Relaxed surfaces of Ba3GeO5 (I4/mcm)

Miller indices refer to the conventional cell with roughly a = 7.4 Å, c = 11.7 Å. A slab's termination, or an adsorbate's site, needn't be the most stable one. Unless it was free, the lattice is the bulk crystal's, which may come from another functional.

A (101) slab (24 Ba, 8 Ge and 40 O atoms), relaxed in r2SCAN with the first 30 atoms held:
72
Lattice="7.7867 0 0 -0.9085 12.92 0 0 0 28.1902" pbc="T T F"
Ba 6.067 2.423 12.124
Ba 1.72 8.883 12.124
O 4.697 4.673 12.284
O 0.349 11.133 12.284
Ba 2.174 2.988 12.546
Ge 3.893 6.218 12.546
Ba 5.613 9.448 12.546
Ge -0.454 12.678 12.546
O 2.163 6.022 12.809
O 5.602 12.482 12.809
Ba 7.318 5.902 12.969
Ba 2.97 12.362 12.969
O 1.258 0.448 13.954
O 4.697 6.908 13.954
O 4.348 1.831 14.095
O 0 8.291 14.095
O 7.438 3.214 14.237
O 3.09 9.674 14.237
Ba 4.817 4.219 15.221
Ba 0.469 10.679 15.221
O 2.185 4.1 15.381
O 5.624 10.56 15.381
Ba 6.521 0.674 15.644
Ge 0.454 3.904 15.644
Ba 2.174 7.134 15.644
Ge 3.893 10.364 15.644
O -0.349 5.449 15.907
O 3.09 11.909 15.907
Ba 2.628 1.239 16.066
Ba 6.067 7.699 16.066
O 6.863 12.773 8.36
O 3.058 0.896 8.526
O 6.255 7.321 8.473
Ba 0.531 2.1 8.738
O 1.188 8.6 9.113
Ba 3.966 8.854 9.072
O 5.575 2.399 9.276
Ba 0.885 11.598 9.39
Ge 3.847 2.067 9.532
Ge -0.537 8.353 9.484
O 2.98 3.627 9.605
Ba 5.545 5.108 9.676
O 6.369 9.856 9.803
Ba 4.991 12.417 9.775
Ba 1.601 5.788 9.906
O -0.067 4.309 10.795
O 3.477 10.499 10.829
O -0.416 7.488 11.042
O 3.966 7.173 11.051
O 0.566 0.882 11.192
O 3.856 1.34 11.164
O 0.492 8.782 17.026
O 3.782 9.24 16.998
O 4.764 2.634 17.148
O 0.381 2.949 17.139
O 4.415 5.813 17.395
O -0.037 12.543 17.361
Ba 2.747 4.334 18.284
O 5.765 0.266 18.387
Ba 6.235 10.624 18.416
Ba 6.589 5.014 18.514
O 1.368 6.495 18.585
Ge 4.885 1.769 18.706
Ge 0.501 8.055 18.658
Ba 2.554 11.444 18.8
O 6.56 7.722 18.914
Ba 0.382 1.268 19.118
O 3.16 1.521 19.077
Ba 3.817 8.021 19.452
O 5.879 2.8 19.717
O 1.29 9.226 19.664
O 4.363 10.269 19.83

A (101) slab (12 Ba, 4 Ge and 20 O atoms), relaxed in r2SCAN with the first 15 atoms held:
36
Lattice="7.3184 0 0 -3.6592 6.8734 0 0 0 28.0488" pbc="T T F"
Ba 2.329 4.217 12.124
O 0.986 1.95 12.284
Ge 0 0.515 12.546
Ba 3.659 0.515 12.546
O -2.673 5.953 12.809
Ba -1.33 3.686 12.969
O 6.332 0.9 13.954
O 3.659 2.977 14.095
O 0.986 5.055 14.237
Ba 1.33 2.269 15.221
O 2.673 0.002 15.381
Ge 0 5.44 15.644
Ba 3.659 5.44 15.644
O -0.986 4.005 15.907
Ba 4.99 1.738 16.066
O 0.162 0.007 8.446
O 5.259 2.595 8.617
Ba 1.59 6.246 8.901
Ba 0.393 2.195 9.427
O 2.656 3.78 9.367
Ba -2.031 5.369 9.536
Ge 3.842 2.474 9.614
O 3.066 0.893 9.71
O -0.011 4.93 11.107
O 6.201 0.126 11.273
O 4.405 2.833 11.271
O 2.804 3.005 17.246
O 0.864 5.84 17.189
O 0.051 1.137 17.673
Ba 2.312 0.408 18.247
Ba -0.178 3.526 18.547
O 4.541 4.997 18.552
Ge 3.546 3.524 18.783
O 4.578 2.114 19.136
Ba 2.32 6.604 19.255
O 2.159 3.977 19.763
